Relaxed structures: P6/mmm ZrB2(11-20) on Pm-3n Nb3Pt(100)

4 cells of ZrB2(11-20) on 3 of Nb3Pt(100), with [0001] along [011]; the film is strained by +2.8% and −0.2% in the plane and −0.6% along its normal. The learned potential PET-MAD placed the film on the substrate, for up to three pairs of terminations. DFT then relaxed up to 6 Å on each side of the interface, with the rest of the substrate held and the rest of the film rigid, and the same atoms of each slab alone.

The interface (64 B, 45 Nb, 15 Pt and 32 Zr atoms), relaxed in r2SCAN+rVV10:
156
Lattice="5.1591 5.1591 0 -10.3182 5.1591 0 0 0 38.4" pbc="T T F"
Nb -0.014 2.563 7.005
Nb -5.173 7.723 7.005
Nb -0.014 7.723 7.005
Pt -5.163 5.148 8.103
Pt -0.004 5.148 8.103
Pt -5.163 10.307 8.103
Nb -2.588 1.307 8.213
Nb -2.583 3.851 8.206
Nb 2.576 3.851 8.206
Nb -7.747 6.466 8.213
Nb -2.588 6.466 8.213
Nb -2.583 9.01 8.206
Nb 0.001 2.571 9.431
Nb -5.158 7.73 9.431
Nb 0.001 7.73 9.431
Pt -2.576 2.578 10.726
Nb -9.027 5.154 10.668
Nb -6.446 5.157 10.673
Nb -3.867 5.154 10.668
Nb -1.287 5.157 10.673
Nb 1.292 5.154 10.668
Nb 3.872 5.156 10.673
Pt -7.735 7.737 10.726
Pt -2.576 7.737 10.726
Nb -5.154 2.58 12.021
Nb 0.005 2.58 12.021
Nb -5.154 7.739 12.021
Pt 0 0 13.27
Nb -2.58 1.29 13.27
Nb -7.739 3.869 13.27
Nb -2.579 3.869 13.27
Nb 2.579 3.869 13.27
Pt -5.159 5.159 13.27
Pt 0 5.159 13.27
Nb -7.739 6.449 13.27
Nb -2.58 6.449 13.27
Nb -5.144 2.592 14.588
Nb -0.024 2.578 14.602
Nb -5.194 7.752 14.586
Pt -2.55 7.665 15.724
Pt -2.573 2.64 15.849
Nb -1.322 5.128 15.813
Nb -9.063 5.163 15.801
Nb -6.469 5.191 15.768
Pt 2.508 2.614 15.893
Nb 3.854 5.121 15.919
Nb -3.89 5.172 15.875
Nb 1.283 5.188 15.881
Nb -0.037 2.701 17.223
Nb -5.234 7.615 17.18
Nb -0.055 7.706 17.172
Nb -3.012 9.086 17.982
Nb -2.64 1.365 18.217
Pt -5.358 4.947 18.304
Pt -0.054 5.078 18.372
Nb -7.803 6.437 18.446
Nb -2.43 6.514 18.384
Pt -0.029 0.326 18.473
Nb -2.783 3.99 18.552
Nb 3.046 3.692 18.821
Zr -0.882 2.777 20.391
B -4.705 4.084 20.365
B -1.034 5.423 20.385
B 4.109 5.363 20.443
Zr -4.805 6.763 20.363
B -4.921 9.28 20.363
B -3.46 2.8 20.466
B 1.719 2.834 20.542
Zr -7.244 4.107 20.478
Zr 1.561 5.389 20.572
B -2.24 6.724 20.59
B -7.353 6.788 20.585
Zr -9.311 6.053 21.918
B -4.15 8.66 21.931
B -1.585 0.916 22.002
B -2.841 2.195 22.01
B 0.981 3.475 22.013
B -0.334 4.747 21.979
B -5.379 4.799 21.953
Zr -2.858 4.767 21.96
B -6.668 6.086 22.017
B -2.89 7.362 22.028
Zr -0.277 7.361 21.989
Zr -6.728 8.671 22.021
Zr -0.925 2.834 23.58
B 1.645 2.833 23.585
B -3.494 2.85 23.577
Zr -7.366 4.139 23.57
B -4.778 4.139 23.557
B -0.946 5.415 23.567
Zr 1.647 5.428 23.604
B 4.241 5.43 23.575
B -7.364 6.71 23.588
Zr -4.791 6.722 23.587
B -2.228 6.714 23.589
B -4.794 9.301 23.559
B -5.436 4.783 25.144
B -0.288 4.775 25.148
Zr -9.305 6.066 25.15
B -4.146 8.652 25.142
B -1.567 0.913 25.153
B -2.86 2.202 25.156
B 1.001 3.482 25.154
Zr -2.863 4.78 25.155
B -6.726 6.072 25.154
B -2.859 7.361 25.155
Zr -0.281 7.36 25.154
Zr -6.728 8.652 25.159
B -3.506 2.846 26.723
Zr -0.926 2.846 26.723
B 1.653 2.846 26.723
Zr -7.375 4.136 26.723
B -4.796 4.136 26.723
B -0.926 5.425 26.723
Zr 1.653 5.425 26.723
B 4.233 5.425 26.723
B -7.375 6.715 26.723
Zr -4.795 6.715 26.723
B -2.216 6.715 26.723
B -4.795 9.295 26.723
B -1.572 0.91 28.284
B -2.861 2.201 28.285
B 1.008 3.49 28.284
B -5.441 4.78 28.284
Zr -2.861 4.78 28.301
B -0.282 4.78 28.285
Zr -9.31 6.07 28.301
B -6.731 6.07 28.285
B -2.861 7.359 28.284
Zr -0.282 7.36 28.301
Zr -6.731 8.65 28.301
B -4.151 8.649 28.285
Zr -0.927 2.846 29.876
B 1.659 2.838 29.876
B -3.514 2.852 29.876
Zr -7.376 4.136 29.876
B -4.79 4.128 29.876
B -0.934 5.432 29.876
Zr 1.653 5.425 29.876
B 4.239 5.418 29.876
B -7.383 6.721 29.876
Zr -4.796 6.715 29.876
B -2.21 6.708 29.876
B -4.804 9.301 29.876
B -1.616 0.956 31.328
B -2.817 2.155 31.325
B 0.964 3.535 31.328
B -0.237 4.734 31.325
B -5.485 4.825 31.328
B -6.686 6.024 31.325
B -2.906 7.405 31.328
B -4.106 8.604 31.325
Zr -2.865 4.779 31.455
Zr -9.313 6.069 31.455
Zr -0.285 7.359 31.455
Zr -6.734 8.649 31.455

The strained slab of P6/mmm ZrB2(11-20) alone (64 B and 32 Zr atoms), relaxed in r2SCAN+rVV10:
96
Lattice="5.1591 5.1591 0 -10.3182 5.1591 0 0 0 25.6" pbc="T T F"
Zr -1.057 2.863 7.255
Zr -7.506 4.153 7.255
Zr 1.522 5.442 7.255
Zr -4.927 6.732 7.255
B 1.577 2.809 7.397
B -3.689 2.914 7.396
B -4.871 4.099 7.397
B 4.157 5.388 7.397
B -1.11 5.493 7.396
B -2.292 6.678 7.397
B -7.559 6.783 7.396
B -4.979 9.363 7.396
B -1.717 0.94 8.831
Zr 0.878 0.927 8.841
B -2.976 2.204 8.831
B 0.863 3.52 8.831
Zr 3.458 3.507 8.841
B -5.586 4.809 8.831
Zr -2.991 4.796 8.841
B -0.396 4.783 8.831
B -6.845 6.073 8.831
B -3.007 7.389 8.831
Zr -0.412 7.376 8.841
B -4.265 8.653 8.831
B -3.634 2.86 10.438
Zr -1.056 2.862 10.438
B 1.52 2.864 10.439
Zr -7.505 4.152 10.438
B -4.928 4.153 10.439
B -1.054 5.44 10.438
Zr 1.523 5.441 10.438
B 4.1 5.443 10.439
B -7.503 6.73 10.438
Zr -4.926 6.731 10.438
B -2.349 6.733 10.439
B -4.923 9.309 10.438
B -1.701 0.928 12.01
Zr 0.878 0.927 12.023
B -2.991 2.216 12.01
B 0.878 3.507 12.01
Zr 3.458 3.507 12.023
B -5.571 4.797 12.01
Zr -2.991 4.797 12.023
B -0.412 4.796 12.01
B -6.861 6.086 12.01
B -2.991 7.377 12.01
Zr -0.412 7.376 12.023
B -4.281 8.665 12.01
B -3.636 2.862 13.583
Zr -1.056 2.862 13.583
B 1.523 2.862 13.583
Zr -7.505 4.152 13.583
B -4.926 4.152 13.583
B -1.056 5.442 13.583
Zr 1.523 5.442 13.583
B 4.103 5.442 13.583
B -7.505 6.731 13.583
Zr -4.926 6.731 13.583
B -2.346 6.731 13.583
B -4.926 9.311 13.583
B -1.702 0.927 15.145
B -2.992 2.217 15.146
B 0.878 3.506 15.145
B -5.571 4.796 15.145
B -0.412 4.796 15.146
B -6.861 6.086 15.146
B -2.992 7.375 15.145
B -4.281 8.666 15.146
Zr 0.878 0.927 15.161
Zr 3.457 3.507 15.161
Zr -2.991 4.797 15.161
Zr -0.412 7.376 15.161
B -3.644 2.868 16.736
Zr -1.057 2.862 16.737
B 1.529 2.854 16.736
B -4.92 4.144 16.736
Zr -7.506 4.152 16.737
B -1.065 5.448 16.736
Zr 1.522 5.441 16.737
B 4.108 5.434 16.736
B -7.513 6.738 16.736
Zr -4.926 6.731 16.737
B -2.341 6.724 16.736
B -4.934 9.317 16.736
B -1.746 0.972 18.188
B -2.947 2.171 18.185
B 0.833 3.551 18.188
B -5.615 4.841 18.188
B -0.368 4.75 18.185
B -6.816 6.04 18.185
B -3.036 7.421 18.188
B -4.237 8.62 18.185
Zr 0.874 0.926 18.316
Zr 3.454 3.506 18.316
Zr -2.995 4.796 18.316
Zr -0.415 7.375 18.316

The interface (64 B, 45 Nb, 15 Pt and 32 Zr atoms), relaxed in r2SCAN+rVV10:
156
Lattice="5.1591 5.1591 0 -10.3182 5.1591 0 0 0 38.4" pbc="T T F"
Pt -2.59 2.593 7.244
Pt 2.569 2.593 7.244
Nb -9.054 5.174 7.192
Nb -6.424 5.176 7.194
Nb -3.895 5.174 7.192
Nb -1.265 5.176 7.194
Nb 1.264 5.174 7.192
Nb 3.894 5.176 7.194
Pt -2.59 7.752 7.244
Nb -5.167 2.59 8.194
Nb -0.007 2.59 8.194
Nb -5.167 7.749 8.194
Pt -0.002 0.004 9.675
Nb -2.584 1.294 9.671
Nb -7.744 3.88 9.67
Nb -2.585 3.88 9.67
Nb 2.574 3.88 9.67
Pt -5.161 5.163 9.675
Pt -0.002 5.163 9.675
Nb -7.743 6.453 9.671
Nb -2.584 6.453 9.671
Nb -5.163 2.582 10.855
Nb -0.004 2.582 10.855
Nb -5.163 7.741 10.855
Pt -2.58 2.579 12.203
Pt 2.58 2.579 12.203
Nb -9.028 5.159 12.203
Nb -6.449 5.159 12.203
Nb -3.869 5.159 12.203
Nb -1.29 5.159 12.203
Nb 1.29 5.159 12.203
Nb 3.869 5.159 12.203
Pt -2.58 7.739 12.203
Nb -5.176 7.743 13.405
Nb -0.032 2.595 13.489
Nb 0.003 7.701 13.476
Pt -5.094 5.168 14.683
Nb -7.864 6.434 14.687
Nb -2.571 6.413 14.736
Nb -2.548 1.288 14.846
Nb -2.619 3.867 14.803
Nb 2.538 3.884 14.764
Pt 0.05 5.118 14.78
Pt 5.132 5.167 14.796
Nb -2.544 8.988 14.773
Nb -5.173 7.824 15.883
Nb -5.049 2.565 16.13
Nb -0.078 2.502 16.188
Nb -6.506 5.197 16.974
Pt -7.693 7.736 17.04
Nb -1.262 5.188 17.174
Pt -2.848 7.524 17.167
Pt -2.532 2.605 17.376
Nb -9.11 5.127 17.643
Nb 1.203 5.302 17.626
Nb -3.892 4.97 18.229
Nb -5.413 7.425 18.309
Nb 3.875 5.229 18.608
Nb -0.94 8.193 18.641
Nb 0.868 2.699 18.822
B 1.941 4.67 20.142
B 0.638 0.78 20.196
Zr -3.23 2.143 20.159
B 3.268 3.4 20.194
Zr -0.665 4.747 20.218
Zr -7.071 5.877 20.199
B -0.664 2.025 20.336
B -4.461 5.992 20.307
Zr -4.353 8.608 20.348
B -3.224 4.721 20.367
B -0.592 7.266 20.542
B -1.849 8.531 20.552
B -1.303 2.729 21.816
Zr 1.317 2.743 21.793
B -2.556 4.028 21.824
B -8.993 5.337 21.832
B 1.32 5.324 21.787
Zr 3.87 5.304 21.805
B -5.137 6.617 21.816
B -6.415 7.903 21.792
B -7.693 4.064 21.931
Zr -5.109 4.051 21.856
Zr -2.544 6.601 21.861
B 0.064 6.586 21.91
B 0.664 0.812 23.408
Zr -3.186 2.09 23.422
B -0.628 2.09 23.412
B 3.25 3.385 23.399
B -3.195 4.673 23.432
Zr -0.613 4.663 23.409
B 1.965 4.673 23.397
Zr -7.063 5.983 23.42
B -4.488 5.969 23.425
Zr -4.488 8.551 23.434
B -0.605 7.249 23.463
B -1.895 8.555 23.471
B -1.264 2.738 24.994
Zr 1.317 2.743 24.984
B -7.708 4.035 25.013
Zr -5.128 4.034 25.013
B -2.548 4.029 24.997
B -8.999 5.326 24.995
B 1.319 5.318 24.99
Zr 3.894 5.319 24.988
B -5.133 6.613 24.996
Zr -2.548 6.609 25.015
B 0.031 6.606 25.009
B -6.423 7.902 24.992
B 0.674 0.807 26.571
Zr -3.195 2.097 26.571
B -0.616 2.097 26.571
B 3.254 3.386 26.571
B -3.195 4.676 26.571
Zr -0.616 4.676 26.571
B 1.964 4.676 26.571
Zr -7.065 5.966 26.571
B -4.485 5.966 26.571
B -0.616 7.256 26.571
Zr -4.485 8.546 26.571
B -1.906 8.545 26.571
B -1.261 2.741 28.132
Zr 1.318 2.741 28.148
B -7.71 4.03 28.132
Zr -5.13 4.031 28.148
B -2.551 4.031 28.133
B -9 5.321 28.133
B 1.318 5.32 28.132
Zr 3.898 5.321 28.148
B -5.131 6.61 28.132
Zr -2.551 6.611 28.148
B 0.029 6.611 28.133
B -6.42 7.9 28.133
B 0.666 0.813 29.723
Zr -3.196 2.097 29.724
B -0.61 2.089 29.724
B 3.245 3.393 29.723
B -3.204 4.682 29.723
Zr -0.617 4.676 29.724
B 1.969 4.669 29.724
Zr -7.065 5.966 29.724
B -4.48 5.958 29.724
B -0.624 7.262 29.723
Zr -4.486 8.545 29.724
B -1.9 8.538 29.724
B -1.306 2.786 31.175
B -2.506 3.985 31.172
B -7.754 4.076 31.175
B -8.955 5.275 31.172
B 1.274 5.366 31.175
B 0.073 6.565 31.172
B -5.175 6.655 31.175
B -6.376 7.854 31.172
Zr 1.315 2.74 31.303
Zr -5.134 4.03 31.303
Zr 3.895 5.32 31.303
Zr -2.554 6.61 31.303
